Relaxed crystal structures

Cu2ZnGeSe4 (Pmn21), relaxed in r2SCAN:
{"group": "Pmn2_1", "cell": {"a": 7.839, "b": 6.832, "c": 6.503}, "sites": [["Cu", "4b", 0.2512, 0.1713, 0], ["Zn", "2a", 0, 0.6558, 0.0083], ["Ge", "2a", 0, 0.3343, 0.5073], ["Se", "2a", 0, 0.3205, 0.1373], ["Se", "2a", 0, 0.6645, 0.6286], ["Se", "4b", 0.2462, 0.1599, 0.632]]}

CuZn2GaSe4 (Pmn21), relaxed in r2SCAN:
{"group": "Pmn2_1", "cell": {"a": 7.953, "b": 6.858, "c": 6.539}, "sites": [["Zn", "4b", 0.2508, 0.1684, 0], ["Cu", "2a", 0, 0.662, -0.0016], ["Ga", "2a", 0, 0.3289, 0.5014], ["Se", "2a", 0, 0.3332, 0.1301], ["Se", "2a", 0, 0.6602, 0.6298], ["Se", "4b", 0.2524, 0.1699, 0.6236]]}

CuZn2GaTe4 (Pmn21), relaxed in r2SCAN:
{"group": "Pmn2_1", "cell": {"a": 8.561, "b": 7.403, "c": 7.054}, "sites": [["Zn", "4b", 0.2509, 0.1678, 0], ["Cu", "2a", 0, 0.6623, -0.0008], ["Ga", "2a", 0, 0.33, 0.501], ["Te", "2a", 0, 0.3365, 0.1259], ["Te", "2a", 0, 0.6634, 0.6339], ["Te", "4b", 0.2559, 0.1697, 0.6238]]}

Cu2ZnSiTe4 (Pmn21), no spin, relaxed in r2SCAN:
{"group": "Pmn2_1", "cell": {"a": 8.401, "b": 7.284, "c": 6.947}, "sites": [["Cu", "4b", 0.2517, 0.1719, 0], ["Zn", "2a", 0, 0.6548, 0.0057], ["Si", "2a", 0, 0.3328, 0.5056], ["Te", "2a", 0, 0.317, 0.1381], ["Te", "2a", 0, 0.6623, 0.623], ["Te", "4b", 0.2436, 0.16, 0.6312]]}

CuGaGe2As4 (Pmn21), relaxed in r2SCAN:
{"group": "Pmn2_1", "cell": {"a": 7.897, "b": 6.853, "c": 6.537}, "sites": [["Ge", "4b", 0.2503, 0.1609, 0], ["Cu", "2a", 0, 0.6675, -0.0056], ["Ga", "2a", 0, 0.324, 0.4992], ["As", "2a", 0, 0.3439, 0.1208], ["As", "2a", 0, 0.662, 0.6343], ["As", "4b", 0.2597, 0.1741, 0.6234]]}

CuGaSi2As4 (Pmn21), no spin, relaxed in r2SCAN:
{"group": "Pmn2_1", "cell": {"a": 7.717, "b": 6.776, "c": 6.439}, "sites": [["Si", "4b", 0.2503, 0.1586, 0], ["Cu", "2a", 0, 0.667, -0.008], ["Ga", "2a", 0, 0.3234, 0.4982], ["As", "2a", 0, 0.3378, 0.1148], ["As", "2a", 0, 0.6673, 0.6273], ["As", "4b", 0.26, 0.1657, 0.6298]]}

Cu2GaAlSe4 (Pmn21), no spin, relaxed in r2SCAN:
{"group": "Pmn2_1", "cell": {"a": 7.793, "b": 6.849, "c": 6.506}, "sites": [["Cu", "4b", 0.2501, 0.1728, 0], ["Ga", "2a", 0, 0.6604, 0.0097], ["Al", "2a", 0, 0.3379, 0.5105], ["Se", "2a", 0, 0.3306, 0.1397], ["Se", "2a", 0, 0.6664, 0.6353], ["Se", "4b", 0.2487, 0.1603, 0.6317]]}

CuZn2GaPo4 (Pmn21), relaxed in r2SCAN:
{"group": "Pmn2_1", "cell": {"a": 8.867, "b": 7.677, "c": 7.311}, "sites": [["Zn", "4b", 0.2512, 0.1675, 0], ["Cu", "2a", 0, 0.6616, -0.0008], ["Ga", "2a", 0, 0.3291, 0.5007], ["Po", "2a", 0, 0.3365, 0.1242], ["Po", "2a", 0, 0.6638, 0.6343], ["Po", "4b", 0.2574, 0.1694, 0.6239]]}

CuZn2GaPoTe3 (Pmn21), relaxed in r2SCAN:
{"group": "Pmn2_1", "cell": {"a": 8.625, "b": 7.473, "c": 7.123}, "sites": [["Zn", "4b", 0.256, 0.1649, -0.003], ["Cu", "2a", 0, 0.6811, -0.0073], ["Ga", "2a", 0, 0.3305, 0.5033], ["Po", "2a", 0, 0.3418, 0.1212], ["Te", "2a", 0, 0.6641, 0.6324], ["Te", "4b", 0.2544, 0.1678, 0.6234]]}

CuZn2AlPo4 (Pmn21), relaxed in r2SCAN:
{"group": "Pmn2_1", "cell": {"a": 8.871, "b": 7.677, "c": 7.313}, "sites": [["Zn", "4b", 0.2512, 0.1674, 0], ["Cu", "2a", 0, 0.661, -0.0009], ["Al", "2a", 0, 0.329, 0.5014], ["Po", "2a", 0, 0.3359, 0.1258], ["Po", "2a", 0, 0.6632, 0.6339], ["Po", "4b", 0.2568, 0.1698, 0.6238]]}
